Relaxed surfaces of Ta5GaSi3 (Pnma)

Miller indices refer to the conventional cell with roughly a = 6.6 Å, b = 12.8 Å, c = 6.8 Å. A slab's termination, or an adsorbate's site, needn't be the most stable one. Unless it was free, the lattice is the bulk crystal's, which may come from another functional.

A (301) slab (20 Ga, 60 Si and 100 Ta atoms), relaxed in r2SCAN:
180
Lattice="12.8542 0 0 0 21.1826 0 0 0 24.2093" pbc="T T F"
Ga 3.214 5.232 6.909
Si 9.641 13.009 7.066
Ga 9.641 20.631 7.325
Si 3.214 13.138 7.491
Si 3.214 1.539 7.643
Si 0.506 9.393 7.634
Si 5.921 9.393 7.634
Si 9.641 2.792 7.749
Ta 1.472 7.024 7.705
Ta 4.955 7.024 7.705
Ga 9.641 8.389 7.696
Ga 3.214 17.379 7.72
Ta 8.138 10.954 7.77
Ta 11.144 10.954 7.77
Si 0.551 19.985 7.844
Si 5.876 19.985 7.844
Ta 3.214 20.088 7.844
Si 6.887 5.476 7.875
Si 12.395 5.476 7.875
Ta 9.641 5.586 7.861
Ta 3.214 9.251 7.885
Ta 9.641 16.109 7.894
Si 6.977 16.422 7.859
Si 12.305 16.422 7.859
Ta 1.48 3.573 8.004
Ta 4.947 3.573 8.004
Ta 7.409 13.847 8.089
Ta 11.872 13.847 8.089
Ta 1.66 15.111 8.372
Ta 4.767 15.111 8.372
Ta 8.034 18.699 8.4
Ta 11.248 18.699 8.4
Ta 7.651 0.928 8.599
Ta 11.63 0.928 8.599
Ta 1.121 11.805 8.57
Ta 5.306 11.805 8.57
Si 3.214 6.844 9.457
Ga 9.641 14.16 9.543
Ta 1.639 0.428 9.57
Ta 4.788 0.428 9.57
Ta 8.021 3.981 9.576
Ta 11.261 3.981 9.576
Ta 7.53 7.424 9.597
Ta 11.752 7.424 9.597
Ta 1.025 17.941 9.697
Ta 5.402 17.941 9.697
Si 6.944 10.115 9.901
Ta 9.641 10.053 9.917
Si 12.337 10.115 9.901
Ga 3.214 10.963 9.93
Ta 3.214 2.895 10.001
Si 3.214 16.309 9.995
Si 9.641 17.561 10.02
Ga 9.641 1.844 10.096
Si 0.415 2.55 10.053
Si 6.012 2.55 10.053
Si 0.547 13.699 10.139
Si 5.88 13.699 10.139
Ta 9.641 20.41 10.054
Ta 1.591 8.814 10.237
Ta 4.836 8.814 10.237
Ta 3.214 13.564 10.15
Si 6.856 20.238 10.159
Si 12.426 20.238 10.159
Ta 1.081 5.304 10.265
Ta 5.346 5.304 10.265
Si 9.641 5.826 10.333
Ga 3.214 19.516 10.419
Ta 7.969 12.342 10.534
Ta 11.313 12.342 10.534
Ta 7.533 15.844 10.486
Ta 11.749 15.844 10.486
Ga 9.641 7.992 11.444
Si 3.214 0.572 11.602
Ta 7.574 1.062 11.8
Ta 11.708 1.062 11.8
Ta 1.085 11.605 11.779
Ta 5.342 11.605 11.779
Ta 1.621 15.251 11.841
Ta 4.806 15.251 11.841
Ta 8.036 18.733 11.77
Ta 11.245 18.733 11.77
Si 0.486 7.269 11.866
Si 5.941 7.269 11.866
Ta 9.641 3.582 12.021
Si 6.918 3.751 11.986
Si 12.363 3.751 11.986
Ga 3.214 4.604 11.953
Ta 3.214 7.158 12
Si 3.214 9.841 12.027
Si 9.641 11.342 12.182
Ta 9.641 14.024 12.209
Si 0.491 17.431 12.223
Si 5.936 17.431 12.223
Ta 3.214 17.601 12.189
Si 6.913 13.914 12.343
Si 12.369 13.914 12.343
Ga 9.641 16.579 12.256
Ta 1.609 2.449 12.439
Ta 4.818 2.449 12.439
Ta 8.048 5.932 12.369
Ta 11.233 5.932 12.369
Ta 7.513 9.578 12.43
Ta 11.769 9.578 12.43
Ta 1.147 20.121 12.409
Ta 5.281 20.121 12.409
Si 9.641 20.611 12.607
Ga 3.214 13.19 12.765
Ta 1.106 5.339 13.724
Ta 5.322 5.339 13.724
Ta 1.542 8.841 13.675
Ta 4.885 8.841 13.675
Ga 9.641 1.666 13.79
Si 3.214 15.357 13.876
Ta 7.509 15.879 13.944
Ta 11.773 15.879 13.944
Ta 8.018 12.369 13.972
Ta 11.263 12.369 13.972
Si 0.428 0.944 14.05
Si 5.999 0.944 14.05
Si 6.974 7.483 14.07
Si 12.307 7.483 14.07
Ta 9.641 7.618 14.059
Ga 3.214 19.338 14.113
Ta 3.214 0.773 14.156
Si 3.214 3.622 14.189
Si 9.641 4.873 14.214
Ta 9.641 18.287 14.208
Si 6.842 18.632 14.156
Si 12.439 18.632 14.156
Ga 9.641 10.219 14.279
Si 0.517 11.067 14.309
Ta 3.214 11.13 14.292
Si 5.91 11.067 14.309
Ta 7.452 3.242 14.513
Ta 11.829 3.242 14.513
Ta 1.103 13.759 14.612
Ta 5.325 13.759 14.612
Ta 1.594 17.201 14.633
Ta 4.834 17.201 14.633
Ta 8.067 20.755 14.639
Ta 11.215 20.755 14.639
Ga 3.214 7.023 14.666
Si 9.641 14.339 14.752
Ta 7.548 9.378 15.639
Ta 11.733 9.378 15.639
Ta 1.224 20.255 15.61
Ta 5.203 20.255 15.61
Ta 1.607 2.484 15.809
Ta 4.82 2.484 15.809
Ta 8.087 6.072 15.837
Ta 11.194 6.072 15.837
Ta 0.982 7.336 16.121
Ta 5.445 7.336 16.121
Ta 7.907 17.61 16.205
Ta 11.375 17.61 16.205
Ta 3.214 5.074 16.315
Ta 9.641 11.931 16.324
Ta 3.214 15.596 16.348
Si 0.46 15.707 16.334
Si 5.967 15.707 16.334
Ta 9.641 1.095 16.365
Si 6.978 1.198 16.366
Si 12.303 1.198 16.366
Si 0.55 4.76 16.351
Si 5.878 4.76 16.351
Ta 1.711 10.229 16.44
Ta 4.717 10.229 16.44
Ga 9.641 3.804 16.49
Ga 3.214 12.794 16.514
Ta 7.899 14.159 16.505
Ta 11.382 14.159 16.505
Si 3.214 18.391 16.46
Si 6.933 11.79 16.575
Si 12.348 11.79 16.575
Si 9.641 19.643 16.566
Si 9.641 8.044 16.718
Ga 3.214 0.552 16.884
Si 3.214 8.174 17.143
Ga 9.641 15.951 17.3

A (120) slab (12 Ga, 36 Si and 60 Ta atoms), relaxed in r2SCAN:
108
Lattice="6.7118 0 0 0 18.393 0 0 0 28.2865" pbc="T T F"
Si 2.373 18.031 7.119
Si 3.038 3.635 7.607
Ta 1.382 1.86 7.818
Ta 2.083 15.49 7.833
Ga 0.97 8.404 7.999
Ta 0.036 17.673 8.093
Ga 4.256 17.055 8.21
Ta 1.21 5.424 8.404
Si 6.112 12.117 8.36
Si 3.28 13.17 8.358
Ta 5.488 14.668 8.459
Ta 4.295 1.482 8.82
Si 6.33 3.423 8.82
Si 5.84 7.106 8.857
Ta 3.359 7.909 8.855
Ta 4.373 5.038 9.147
Ta 2.064 10.687 9.052
Ta 5.579 9.682 9.192
Si 0.634 15.91 9.795
Si 0.117 1.165 9.91
Ta 1.142 13.361 9.947
Ta 2.141 18.007 9.902
Ta 2.099 3.092 10.265
Ta 3.288 15.333 10.254
Ga 2.351 6.162 10.555
Ta 4.451 12.271 10.561
Si 3.639 9.709 10.761
Si 0.157 11.109 10.753
Ta 6.618 5.391 10.943
Ta 1.116 8.544 11.036
Ta 5.548 17.526 11
Ga 5.68 14.698 11.086
Si 3.54 1.149 11.344
Ta 5.505 2.719 11.344
Ta 4.607 7.375 11.371
Si 4.036 4.825 11.633
Si 2.653 13.58 12.066
Si 3.149 17.218 12.222
Ta 2.159 11.045 12.313
Ta 1.204 15.681 12.292
Ta 1.112 0.8 12.513
Ga 1.009 3.713 12.668
Ta 5.61 9.903 12.742
Ta 0.087 12.99 12.695
Si 6.519 7.306 12.971
Si 3.147 8.703 12.995
Ta 3.426 3.041 13.321
Ta 2.202 6.119 13.348
Ga 4.379 12.359 13.337
Ta 4.472 15.212 13.464
Ta 4.527 0.344 13.652
Ta 5.539 4.996 13.716
Si 6.481 17.189 13.661
Si 6.024 2.455 13.86
Si 0.688 11.233 14.427
Ta 1.173 8.692 14.571
Ta 2.185 13.345 14.634
Si 0.23 14.892 14.626
Ta 2.24 16.869 14.822
Ga 2.333 1.329 14.95
Ta 4.51 7.57 14.938
Ta 3.286 10.647 14.966
Si 3.565 4.985 15.291
Si 0.193 6.382 15.315
Ta 1.101 3.785 15.544
Ta 6.625 0.698 15.592
Ga 5.703 9.975 15.619
Ta 5.6 12.888 15.774
Ta 4.553 2.644 15.973
Ta 5.508 16.4 15.994
Si 3.563 14.863 16.065
Si 4.059 0.108 16.22
Si 2.676 8.863 16.654
Ta 2.105 6.313 16.916
Ta 1.207 10.969 16.943
Si 3.172 12.539 16.942
Ga 1.032 17.383 17.201
Ta 5.596 5.144 17.25
Ta 0.094 8.298 17.344
Ta 1.164 14.555 17.286
Si 6.555 2.579 17.533
Si 3.073 3.979 17.525
Ta 2.261 1.417 17.726
Ga 4.361 7.526 17.731
Ta 4.613 10.596 18.021
Ta 3.423 16.748 18.032
Ta 5.57 0.327 18.339
Si 6.594 12.523 18.377
Ta 4.571 14.074 18.385
Si 6.078 16.171 18.492
Ta 1.132 4.006 19.095
Ta 2.338 8.651 19.14
Ta 4.648 3.001 19.235
Ta 3.353 5.779 19.431
Si 0.872 6.583 19.429
Si 0.382 10.265 19.467
Ta 2.416 12.206 19.466
Ta 1.224 17.413 19.828
Si 3.432 0.518 19.928
Si 0.6 1.571 19.927
Ta 5.501 8.264 19.883
Ga 2.456 15.026 20.076
Ta 6.676 14.408 20.194
Ga 5.742 5.284 20.287
Ta 5.33 11.828 20.468
Ta 4.629 16.591 20.453
Si 3.674 10.053 20.68
Si 4.339 14.05 21.167
